Relaxed structures: AlP0.25Sb0.75/AlSb on AlP0.25Sb0.75(110)

Each layer is strained to the substrate's lattice, and an alloy is one quasirandom cell.

Bulk AlSb, strained in its (110) plane (AlSb), relaxed in r2SCAN+rVV10:
{"group": "Imm2", "cell": {"a": 4.235, "b": 4.446, "c": 5.989}, "sites": [["Al", "2a", 0, 0, 0.0042], ["Sb", "2b", 0, 0.5, 0.2458]]}

A superlattice of the two layers (64 Al, 8 P and 56 Sb atoms), relaxed in r2SCAN:
128
Lattice="8.4697 0 0 0 11.978 0 0 0 34.6991" pbc="T T T"
Al 0.161 5.858 1.01
Sb 6.379 10.532 0.999
Al 4.073 11.852 0.989
P 2.083 4.416 1.051
Sb 6.373 4.432 1.075
Al 4.06 5.809 1.062
P 2.081 10.522 1.122
Al 0.151 0.006 1.164
Al 1.99 2.949 2.988
P 0.103 1.425 3.118
Sb 4.188 1.445 3.094
Al 6.534 2.753 3.125
Sb 0.085 7.519 3.079
Sb 4.143 7.517 3.091
Al 6.349 8.938 3.079
Al 2.113 9.224 3.18
Al 0.174 0.015 5.107
Sb 2.098 4.423 5.21
Sb 6.38 4.425 5.205
Al 0.027 6.016 5.234
Al 4.214 5.978 5.218
P 2.083 10.515 5.244
Sb 6.375 10.509 5.211
Al 4.055 11.874 5.231
Sb 0.072 1.437 7.374
Sb 4.156 1.441 7.384
Al 6.355 2.906 7.367
Sb 0.08 7.509 7.397
Sb 4.154 7.508 7.392
Al 6.369 8.969 7.382
Al 2.091 9.236 7.362
Al 2.106 3.099 7.506
P 2.089 4.434 9.498
Sb 6.372 4.443 9.511
Al 4.055 5.847 9.504
Al 0.17 5.878 9.488
P 2.084 10.509 9.479
Sb 6.377 10.519 9.506
Al 4.072 11.842 9.494
Al 0.157 11.965 9.601
Al 1.989 2.972 11.432
P 0.107 1.44 11.536
Al 2.112 9.221 11.545
Sb 4.182 1.463 11.58
Al 6.534 2.761 11.569
Sb 0.092 7.503 11.582
Sb 4.138 7.505 11.568
Al 6.351 8.911 11.572
Al 0.162 0.031 13.524
P 2.083 10.535 13.595
Sb 2.09 4.415 13.67
Sb 6.385 4.417 13.659
Al 4.223 5.948 13.689
Al 0.014 6.006 13.748
Sb 6.381 10.531 13.665
Al 4.069 11.878 13.708
Al 2.102 9.161 15.616
Sb 0.02 1.424 15.809
Sb 4.202 7.539 15.811
Sb 4.217 1.427 15.883
Al 2.114 2.991 15.896
Al 6.357 2.966 15.859
Sb 0.031 7.543 15.881
Al 6.36 9.053 15.863
Sb 6.347 4.503 18.031
Al 4.222 6.072 18.041
Sb 2.123 10.446 17.985
Al 0.009 0.015 18.058
Al 4.226 0.027 18.116
Sb 2.124 4.494 18.079
Al 0.013 6.049 18.076
Sb 6.348 10.466 18.104
Al 2.116 9.015 20.24
Sb 4.238 1.505 20.308
Sb 8.466 1.499 20.266
Al 2.117 3.044 20.301
Al 6.352 3.063 20.271
Sb 4.236 7.472 20.293
Sb 8.468 7.472 20.307
Al 6.353 9.019 20.315
Al 4.231 0.044 22.517
Al 0.002 0.051 22.498
Sb 2.116 4.481 22.53
Sb 6.353 4.484 22.513
Al 0.003 6.028 22.526
Al 4.231 6.028 22.517
Sb 2.115 10.47 22.478
Sb 6.353 10.48 22.524
Sb 0.003 1.484 24.735
Sb 4.23 1.488 24.737
Al 6.353 3.029 24.733
Sb 0.004 7.485 24.736
Sb 4.23 7.484 24.736
Al 2.116 9.041 24.73
Al 6.352 9.026 24.74
Al 2.115 3.037 24.754
Al 0.001 6.029 26.949
Al 0.001 0.047 26.968
Al 4.231 0.04 26.952
Sb 2.115 4.477 26.984
Sb 6.352 4.482 26.953
Al 4.231 6.028 26.956
Sb 2.115 10.469 26.981
Sb 6.353 10.48 26.954
Sb 4.242 1.486 29.168
Sb 8.46 1.481 29.206
Al 2.116 3.019 29.209
Al 6.351 3.051 29.189
Sb 4.241 7.485 29.171
Sb 8.461 7.486 29.159
Al 2.116 9.019 29.22
Al 6.351 9.044 29.177
Al 0.016 0.023 31.431
Al 4.215 0.036 31.38
Sb 2.121 4.484 31.423
Sb 6.344 4.5 31.417
Al 0.017 6.038 31.369
Al 4.214 6.061 31.402
Sb 6.346 10.458 31.419
Sb 2.121 10.44 31.479
Sb 4.17 1.491 33.587
Al 6.352 2.963 33.59
Sb 0.064 7.46 33.602
Al 6.361 8.937 33.607
Sb 0.058 1.488 33.651
Al 2.11 3.135 33.717
Sb 4.167 7.46 33.663
Al 2.101 9.129 33.824
